Relaxed structures: amorphous Ge25Sb15Se60

A learned potential made each cell by melting and quenching, and DFT then relaxed it at 0 K.

A cell of the glass, with its volume free (Ge24Sb14Se58), relaxed in r2SCAN+rVV10:
96
Lattice="14.2176 0 0 0 14.2176 0 0 0 14.2176" pbc="T T T"
Se 13.63 10.633 0.029
Se 7.382 2.998 0.456
Ge 1.45 5.557 0.543
Ge 9.732 3.024 0.662
Se 3.728 4.861 0.71
Se 7.724 6.979 0.772
Ge 10.046 6.935 1.07
Ge 11.489 10.347 1.089
Sb 6.996 9.442 1.234
Se 7.47 13.249 1.15
Ge 13.74 12.655 1.356
Ge 1.87 0.815 1.462
Se 4.452 1.346 1.772
Se 10.673 4.826 1.941
Ge 0.203 8.502 1.966
Se 10.418 1.309 2.126
Se 2.525 9.737 2.226
Se 11.625 12.288 2.455
Se 10.891 8.583 2.608
Se 0.988 6.112 2.787
Se 1.286 12.961 2.837
Sb 3.668 7.514 3.038
Sb 6.487 0.191 3.26
Se 1.343 2.424 3.336
Sb 3.781 3.201 3.522
Se 6.032 8.772 3.675
Se 4.827 12.535 3.875
Se 13.682 9.434 4.157
Se 8.749 12.826 4.189
Se 12.424 3.334 4.713
Ge 6.567 11.177 4.851
Sb 12.966 0.828 5.084
Se 8.617 2.406 5.227
Sb 1.62 10.194 5.281
Se 2.77 7.804 5.54
Se 4.589 1.837 5.6
Se 6.29 5.288 5.633
Se 10.186 5.871 5.773
Ge 9.021 0.078 5.947
Ge 10.578 3.567 6.119
Ge 5.414 8.213 6.506
Ge 6.373 3.055 6.758
Ge 8.128 6.112 6.889
Se 11.198 14.174 6.854
Se 8.247 8.505 7.007
Se 0.399 1.352 7.069
Se 5.427 10.663 7.179
Se 12.526 8.106 7.258
Se 0.612 4.971 7.487
Ge 0.177 9.574 7.53
Se 7.355 13.885 7.584
Se 2.664 13.105 7.672
Se 13.421 11.743 8.174
Ge 13.569 3.133 8.277
Se 11.188 3.241 8.403
Ge 13.803 6.728 8.71
Ge 8.54 1.467 8.884
Sb 3.427 10.947 8.895
Se 4.076 4.118 8.978
Se 8.126 4.985 8.981
Se 9.575 11.576 9.008
Sb 4.889 1.546 9.195
Se 5.214 7.701 9.167
Se 1.352 8.278 9.201
Sb 7.44 9.318 9.426
Sb 0.941 13.646 9.546
Ge 5.92 5.458 9.762
Ge 11.757 11.466 9.922
Ge 9.416 13.738 10.293
Se 14.084 2.498 10.518
Se 5.208 12.007 10.461
Se 12.593 5.966 10.589
Se 6.88 2.054 10.678
Se 8.893 7.708 10.923
Se 12.472 9.51 10.984
Se 11.8 13.566 10.998
Se 2.981 0.871 11.159
Sb 2.43 6.039 11.287
Se 1.492 11.668 11.26
Ge 0.175 4.643 11.521
Ge 3.486 12.842 11.889
Se 6.155 5.574 12.089
Ge 10.527 8.855 12.188
Se 8.159 13.131 12.229
Sb 4.106 4.009 12.53
Se 10.744 2.352 12.828
Se 1.485 7.425 13.275
Se 11.465 7.043 13.393
Sb 6.587 0.632 13.549
Se 9.786 10.599 13.637
Se 14.105 4.01 13.819
Se 5.125 8.768 13.844
Ge 3.089 10.155 13.939
Sb 10.945 0.026 14.122
Se 3.965 12.583 14.143
Se 13.592 0.355 14.199

A cell of the glass, with its volume free (Ge26Sb16Se62), relaxed in r2SCAN+rVV10:
104
Lattice="14.5287 0 0 0 14.5287 0 0 0 14.5287" pbc="T T T"
Se 11.892 1.382 0.157
Se 1.118 6.122 0.28
Ge 6.394 6.444 0.315
Ge 14.153 7.978 0.399
Sb 3.636 14.494 0.474
Se 6.189 8.777 0.656
Se 4.443 5.147 0.822
Se 1.185 2.542 1.004
Se 14.406 13.356 1.097
Se 9.096 14.305 1.067
Se 6.356 1.735 1.544
Se 12.316 4.759 1.711
Se 7.955 5.266 1.704
Ge 0.134 4.597 1.813
Se 8.544 11.392 2.011
Sb 2.606 12.288 2.114
Ge 5.983 3.947 2.177
Se 9.871 7.997 2.294
Ge 7.809 9.186 2.386
Sb 11.015 10.34 2.387
Se 13.508 8.3 2.625
Se 5.143 11.703 2.678
Se 3.014 8.211 2.866
Ge 9.502 0.332 3.24
Se 11.784 14.196 3.53
Se 9.452 2.724 3.642
Ge 1.03 9.55 3.642
Ge 4.538 9.726 3.806
Sb 2.513 2.835 4.045
Se 0.841 4.821 4.068
Se 5.429 3.966 4.438
Se 6.627 8.681 4.41
Se 0.581 1.048 4.811
Se 13.695 11.748 4.917
Sb 2.102 13.26 4.965
Se 8.213 13.981 5.07
Se 4.334 0.052 5.367
Sb 9.357 11.652 5.463
Sb 7.782 2.962 5.603
Se 8.158 5.545 5.646
Ge 11.739 13.027 5.596
Se 0.576 8.314 5.833
Se 3.514 10.578 5.837
Se 12.121 6.098 5.932
Sb 12.172 2.287 6.101
Se 4.427 6.755 6.329
Sb 5.44 12.381 6.302
Se 2.901 3.315 6.583
Ge 13.948 10.175 6.709
Ge 10.109 5.398 6.967
Ge 1.081 1.863 7.108
Se 11.668 9.716 7.186
Se 12.248 0.022 7.369
Se 10.118 3.071 7.59
Se 13.852 3.267 7.847
Sb 5.349 8.739 7.826
Se 8.407 11.205 7.844
Ge 2.231 6.536 7.885
Ge 12.151 7.51 7.888
Sb 5.616 5.003 8.018
Se 1.559 0.074 8.485
Ge 4.026 0.489 8.532
Se 0.41 11.124 8.623
Se 4.537 12.567 8.716
Se 7.959 0.215 8.9
Se 10.09 6.82 8.864
Se 3.085 8.645 9.105
Sb 9.81 12.899 9.242
Se 6.691 6.986 9.258
Se 13.968 7.22 9.404
Se 3.537 4.858 9.597
Ge 14.361 9.475 10.326
Se 7.877 3.762 10.394
Ge 8.744 1.562 10.669
Sb 11.58 3.979 10.841
Se 11.097 1.394 10.913
Se 12.286 10.562 10.89
Ge 4.008 6.996 10.953
Se 4.043 0.937 11.237
Se 5.847 10.22 11.231
Ge 5.869 13.709 11.458
Se 2.333 12.081 11.594
Se 9.443 12.349 11.708
Se 1.635 6.743 11.769
Ge 1.836 9.137 11.912
Se 0.281 0.634 12.236
Se 13.693 4.038 12.384
Se 9.241 8.543 12.434
Sb 6.256 3.702 12.522
Se 7.759 0.646 12.631
Se 6.796 6.267 12.559
Ge 2.449 14.213 12.603
Ge 11.397 9.432 12.794
Ge 3.971 10.686 12.924
Sb 7.771 10.654 12.893
Se 10.192 4.586 13.006
Se 12.518 7.423 13.315
Ge 14.015 11.97 13.478
Se 5.401 12.935 13.877
Ge 12.103 3.698 14.109
Se 0.891 9.877 14.2
Sb 8.245 2.601 14.445
Se 11.627 11.175 14.436
Ge 14.196 0.919 14.519

A cell of the glass, with its volume free (Ge24Sb14Se58), relaxed in r2SCAN+rVV10:
96
Lattice="14.2624 0 0 0 14.2624 0 0 0 14.2624" pbc="T T T"
Ge 3.729 0.103 -0.001
Se 8.566 0.208 0.07
Ge 9.623 12.172 0.21
Se 9.09 7.269 0.414
Se 5.402 12.798 0.492
Se 14.21 11.109 0.58
Se 12.38 1.601 0.772
Se 8.988 3.8 0.756
Se 5.876 9.298 0.886
Se 1.395 4.525 1.028
Ge 6.841 7.141 1.035
Ge 10.066 1.743 1.19
Ge 10.06 9.378 1.211
Ge 3.007 2.837 1.299
Se 2.191 0.63 1.728
Ge 6.68 0.164 1.881
Se 11.419 12.586 1.928
Se 12.247 7.999 2.36
Se 2.634 10.743 2.436
Se 3.233 7.13 2.723
Ge 4.402 9.329 2.75
Se 6.905 6.166 3.194
Se 4.202 3.227 3.332
Se 7.753 12.493 3.372
Se 9.811 1.526 3.53
Ge 9.974 13.393 3.593
Sb 14.028 9.45 3.744
Ge 4.711 5.519 3.776
Se 11.288 5.091 4.406
Ge 1.473 7.454 4.514
Ge 11.289 7.47 4.502
Se 0.76 5.237 4.805
Se 9.14 8.455 4.754
Se 5.585 9.665 4.785
Se 4.619 13.711 4.952
Sb 13.53 2.172 5.197
Se 1.624 1.047 5.256
Sb 13.15 13.555 5.284
Sb 7.059 14.193 5.473
Sb 3.722 11.267 5.675
Se 10.634 12.895 5.78
Se 12.766 8.599 5.943
Ge 2.617 3.921 6.061
Se 4.526 5.679 6.101
Se 7.833 5.009 6.325
Ge 10.193 4.597 6.467
Se 2.01 8.768 6.476
Ge 8.679 7.235 6.755
Se 10.583 2.487 7.269
Se 7.42 12.372 7.298
Sb 1.903 13.648 7.276
Se 13.651 13.298 7.813
Sb 13.899 5.674 7.917
Se 10.641 6.514 7.904
Sb 13.319 2.851 7.987
Se 6.383 1.7 8.052
Sb 3.841 7.925 8.173
Se 7.535 8.663 8.226
Se 1.675 4.148 8.437
Sb 4.814 10.729 8.383
Se 2.731 1.02 9.147
Ge 7.14 13.964 9.051
Se 11.078 10.707 9.161
Sb 7.833 3.564 9.401
Se 2.646 11.447 9.646
Se 5.704 5.052 9.651
Se 1.89 8.027 9.955
Se 9.314 14.256 10.008
Sb 9.462 8.846 10.071
Se 12.652 5.359 10.259
Ge 3.511 13.499 10.476
Ge 9.903 12.07 10.683
Se 5.835 13.376 10.985
Se 14.232 10.529 11.285
Se 8.06 10.713 11.273
Se 5.372 8.191 11.356
Se 8.868 5.786 11.502
Se 7.186 2.43 11.713
Se 10.817 2.519 11.709
Se 3.226 4.846 11.74
Ge 6.469 6.063 11.66
Ge 3.182 7.234 11.769
Se 0.281 2.587 12.191
Sb 13.681 6.656 12.234
Se 2.258 13.705 12.508
Se 11.32 12.83 12.579
Ge 8.965 3.624 12.652
Ge 1.156 4.691 12.882
Ge 12.723 10.836 13.021
Ge 12.511 3.161 13.237
Se 11.188 9.087 13.238
Sb 1.896 10.548 13.16
Se 4.539 2.283 13.811
Se 2.167 7.954 13.776
Se 5.865 5.439 13.912
Se 12.161 5.398 13.949

A cell of the glass, with its volume free (Ge26Sb16Se62), relaxed in r2SCAN+rVV10:
104
Lattice="14.6133 0 0 0 14.6133 0 0 0 14.6133" pbc="T T T"
Se 8.889 8.338 0.088
Se 2.086 9.569 0.181
Se 9.205 12.298 0.306
Se 5.248 7.288 0.382
Sb 12.816 7.915 0.701
Se 1.791 5.695 0.782
Ge 7.019 12.937 0.885
Se 4.738 2.539 1.129
Sb 11.864 3.813 1.059
Se 13.836 2.181 1.43
Ge 7.356 7.234 1.485
Se 5.868 11.017 1.636
Ge 12.93 0.003 1.937
Sb 9.191 10.258 1.966
Sb 12.037 11.191 2.123
Se 8.184 5.083 2.155
Sb 3.511 7.129 2.293
Se 7.262 0.005 2.594
Se 13.247 5.424 2.649
Ge 5.063 0.889 2.791
Se 3.459 13.795 2.754
Se 10.786 0.113 2.875
Se 13.497 9.153 2.872
Se 0.122 13.462 2.855
Se 4.385 5.101 3.604
Ge 4.979 12.103 3.59
Se 6.998 8.126 3.702
Se 1.44 2.643 3.831
Se 3.352 10.345 3.956
Ge 8.406 6.259 4.211
Se 10.709 3.436 4.407
Se 10.452 7.433 4.523
Ge 11.835 5.525 4.593
Se 8.633 11.696 4.611
Sb 2.037 5.012 4.77
Se 5.229 1.907 4.919
Se 12.105 11.557 4.889
Ge 14.274 12.983 5.263
Sb 10.442 13.465 5.269
Ge 6.614 12.939 5.401
Ge 2.937 2.015 5.519
Se 13.182 0.592 5.758
Se 7.759 5.21 6.215
Ge 3.931 9.862 6.176
Se 13.421 5.712 6.369
Sb 0.388 8.43 6.417
Se 8.271 1.337 6.548
Ge 9.428 3.472 6.451
Se 4.275 7.518 6.49
Se 2.184 14.553 6.485
Se 6.021 10.837 6.909
Se 2.791 3.87 6.987
Ge 4.565 13.946 7.185
Se 12.974 9.566 7.449
Se 2.007 10.573 7.421
Sb 0.021 1.07 7.812
Se 10.876 3.368 8.227
Se 1.072 6.906 8.423
Se 9.527 12.347 8.364
Sb 11.729 6.106 8.52
Se 4.909 1.249 8.66
Ge 7.205 1.774 8.654
Ge 3.324 7.66 8.701
Se 13.853 13.524 8.962
Se 7.141 4.133 9.097
Sb 5.06 11.998 9.181
Ge 10.674 14.372 9.342
Se 7.533 7.502 9.443
Sb 13.184 8.5 9.819
Se 13.398 4.555 9.963
Se 4.099 5.765 10.002
Sb 3.053 10.01 9.975
Ge 6.808 9.943 10.183
Se 10.728 9.103 10.373
Se 2.448 14.526 10.363
Se 8.204 0.46 10.461
Ge 10.026 11.361 10.48
Ge 5.95 6.986 11.015
Ge 8.247 4.443 11.156
Ge 0.244 13.816 11.154
Se 10.151 5.878 11.34
Se 11.219 13.129 11.446
Se 1.47 3.378 11.562
Ge 11.91 4.327 11.748
Se 0.465 11.504 11.688
Se 5.11 9.054 11.886
Se 8.161 10.973 11.884
Ge 8.867 2.209 11.958
Se 1.091 7.116 12.046
Ge 2.791 1.458 12.124
Se 4.972 2.418 12.091
Se 11.228 2.083 12.222
Sb 2.869 5.317 12.622
Se 6.739 5.482 12.703
Sb 14.16 0.99 13.186
Se 13.172 4.925 13.686
Se 5.628 13.712 13.723
Ge 5.91 1.415 14.021
Se 12.669 10.199 13.992
Se 1.947 0.456 14.117
Se 8.24 1.89 14.216
Sb 0.349 11.527 14.293
Se 12.657 13.767 14.31
Ge 0.751 7.663 14.378

A cell of the glass, with its volume free (Ge24Sb14Se58), relaxed in r2SCAN+rVV10:
96
Lattice="14.0155 0 0 0 14.0155 0 0 0 14.0155" pbc="T T T"
Sb 4.216 12.473 0.243
Se 5.29 4.289 0.259
Ge 1.228 11.171 0.309
Ge 7.983 9.898 0.396
Ge 6.369 2.2 0.594
Se 6.556 7.629 0.633
Se 13.307 10.029 0.644
Se 10.301 8.925 1.042
Ge 12.08 4.624 1.302
Se 9.733 5.342 1.355
Se 4.551 0.977 1.598
Se 1.818 3.152 1.822
Se 1.992 12.819 1.776
Se 8.264 2.13 1.998
Se 13.539 6.398 2.031
Se 5.812 11.611 2.045
Ge 3.82 4.332 2.131
Se 3.101 6.606 2.13
Sb 4.71 9.215 2.249
Sb 11.018 11.572 2.27
Ge 13.564 0.904 2.396
Ge 9.867 7.352 2.706
Ge 7.787 4.506 3.026
Se 11.192 0.212 3.186
Se 12.562 3.19 3.166
Ge 0.674 4.539 3.538
Se 2.392 9.858 3.847
Se 8.978 11.372 3.812
Ge 5.139 1.253 3.933
Se 7.887 7.455 4.033
Se 4.996 3.67 4.167
Se 11.488 6.991 4.36
Ge 2.156 7.311 4.415
Se 7.218 0.277 4.516
Se 9.082 3.848 5.032
Se 12.688 11.344 5.212
Ge 12.218 13.63 5.309
Se 3.726 0.076 5.445
Se 0.24 0.887 5.44
Ge 10.468 10.117 5.463
Se 6.024 10.701 5.502
Se 4.375 7.402 5.586
Ge 3.877 9.686 5.744
Sb 9.388 6.281 5.906
Ge 5.792 13.026 5.991
Se 12.498 4.638 6.331
Se 2.131 3.625 6.773
Se 10.897 0.425 7.12
Sb 0.252 6.352 7.216
Sb 6.613 3.035 7.335
Sb 13.827 2.628 7.387
Se 12.468 8.356 7.546
Se 2.554 10.487 7.483
Se 6.65 5.684 7.579
Se 9.657 10.841 7.736
Se 6.728 13.468 8.171
Ge 10.992 12.55 8.6
Se 6.241 8.955 8.804
Se 8.625 2.903 8.975
Se 3.445 6.864 9.113
Se 13.277 11.886 9.073
Se 2.799 13.655 9.117
Ge 2.76 3.935 9.169
Se 5.027 2.94 9.438
Ge 8.106 5.191 9.396
Ge 12.914 9.551 9.535
Se 13.824 5.398 9.57
Sb 3.786 9.48 9.597
Se 9.979 6.509 9.659
Ge 1.96 1.698 10.102
Sb 7.477 10.934 10.055
Sb 5.084 0.094 10.172
Ge 1.572 6.663 10.533
Se 13.679 1.099 10.563
Se 10.081 13.374 10.652
Se 0.867 8.978 10.893
Se 11.172 9.577 11.15
Se 5.424 11.631 11.468
Se 7.035 5.296 11.596
Se 8.19 9.047 11.92
Se 10.287 3.599 12.121
Ge 9.534 6.19 12.148
Sb 5.961 7.732 12.089
Se 1.395 12.129 12.14
Sb 11.745 11.952 12.183
Se 2.68 1.699 12.462
Se 2.175 5.607 12.54
Ge 0.695 0.38 12.59
Se 7.239 1.402 12.609
Se 12.444 6.611 12.551
Sb 12.79 4.002 12.807
Ge 9.527 1.56 13.654
Sb 0.585 7.421 13.793
Se 9.762 12.217 13.944
Se 12.826 0.819 13.994
Se 3.314 9.784 13.998

A cell of the glass, with its volume free (Ge26Sb16Se62), relaxed in r2SCAN+rVV10:
104
Lattice="14.7493 0 0 0 14.7493 0 0 0 14.7493" pbc="T T T"
Se 9.695 2.642 0.072
Ge 2.284 11.445 0.091
Sb 6.364 14.644 0.057
Ge 14.119 2.031 0.292
Ge 10.74 0.513 0.41
Ge 14.49 5.159 0.445
Se 6.179 4.097 0.759
Ge 7.523 2.181 1.083
Se 13.528 12.108 1.089
Ge 6.381 7.833 1.235
Se 7.443 10.011 1.245
Ge 11.353 11.062 1.351
Se 0.78 0.62 1.496
Se 13.207 3.66 1.788
Se 9.632 5.787 1.766
Se 1.478 6.044 1.762
Se 4.128 8.218 2.076
Ge 9.547 12.824 2.209
Sb 5.108 11.452 2.282
Se 2.189 12.13 2.372
Se 6.139 13.818 2.533
Sb 14.738 10.378 2.586
Se 11.203 14.71 2.64
Se 11.978 9.102 2.822
Sb 10.205 3.564 3.043
Sb 7.517 6.307 3.171
Se 4.106 2.134 3.313
Sb 1.469 2.327 3.408
Se 7.829 2.466 3.457
Ge 7.992 10.491 3.785
Se 8.476 8.25 4.577
Se 0.792 0.277 4.841
Ge 11.783 10.35 4.836
Se 5.614 11.015 4.793
Se 13.768 11.825 4.852
Se 10.603 5.426 5.007
Se 10.146 11.965 5.126
Sb 3.207 9.327 5.216
Ge 9.877 1.016 5.598
Ge 4.377 2.461 5.631
Se 0.6 8.394 5.65
Se 2.47 11.612 6.213
Se 7.743 14.628 6.249
Se 6.263 3.586 6.333
Se 13.43 3.183 6.424
Se 2.31 3.438 6.429
Ge 0.363 10.569 6.422
Ge 1.848 1.108 6.764
Se 11.749 9.029 6.786
Se 4.102 0.356 6.895
Ge 11.388 4.288 6.87
Se 11.646 14.564 7.049
Se 5.843 6.972 7.106
Se 9.593 2.849 7.58
Ge 4.044 8.525 7.664
Sb 11.304 11.496 7.897
Ge 5.053 4.75 8.25
Ge 7.966 13.786 8.416
Se 8.797 8.165 8.455
Se 8.519 11.427 8.474
Se 0.505 0.538 8.623
Se 14.162 10.787 8.583
Ge 14.074 2.591 8.663
Sb 14.356 6.322 8.668
Ge 10.875 1.171 8.758
Se 11.784 5.573 8.831
Se 4.952 10.223 9.053
Se 2.89 7.288 9.318
Ge 6.794 7.233 9.405
Sb 5.448 1.385 9.609
Ge 1.128 12.289 9.604
Se 5.929 13.58 9.616
Se 0.701 4.182 9.699
Se 7.113 4.872 9.742
Ge 10.899 8.132 9.667
Se 9.187 0.256 10.102
Se 12.403 2.095 10.276
Se 11.375 10.682 10.531
Ge 4.795 8.36 10.712
Se 3.186 1.137 10.868
Se 14.132 7.463 11.003
Se 1.857 10.345 11.076
Sb 9.066 11.714 11.106
Se 10.193 6.87 11.822
Ge 3.471 12.228 11.833
Sb 14.548 11.727 11.947
Se 7.733 9.701 12.022
Se 6.64 1.796 12.093
Sb 12.61 5.734 12.178
Se 4.028 4.464 12.521
Ge 4.355 2.106 12.707
Sb 6.579 4.767 12.978
Se 1.519 13.207 13.347
Se 0.433 3.585 13.529
Se 12.66 0.693 13.731
Se 5.988 7.36 13.676
Sb 9.281 8.528 13.768
Se 11.369 10.045 13.892
Se 4.413 11.098 13.903
Se 13.117 6.923 14.43
Se 9.368 13.525 14.408
Se 3.934 1.02 14.742
Sb 2.796 7.477 14.738
Se 0.932 9.456 14.668
